Relaxed crystal structures

Li5Fe3O8 (C2/m), relaxed in r2SCAN+U:
{"group": "C2/m", "cell": {"a": 10.111, "b": 5.781, "c": 5.075, "beta": 110.42}, "sites": [["Fe", "2a", 0, 0, 0], ["Fe", "4e", 0.25, 0.25, 0], ["Li", "2b", 0, 0.5, 0], ["Li", "4h", 0, 0.2521, 0.5], ["Li", "4i", 0.2488, 0, 0.4943], ["O", "8j", 0.1218, 0.2323, 0.2185], ["O", "4i", 0.8728, 0, 0.2451], ["O", "4i", 0.3622, 0, 0.2285]]}
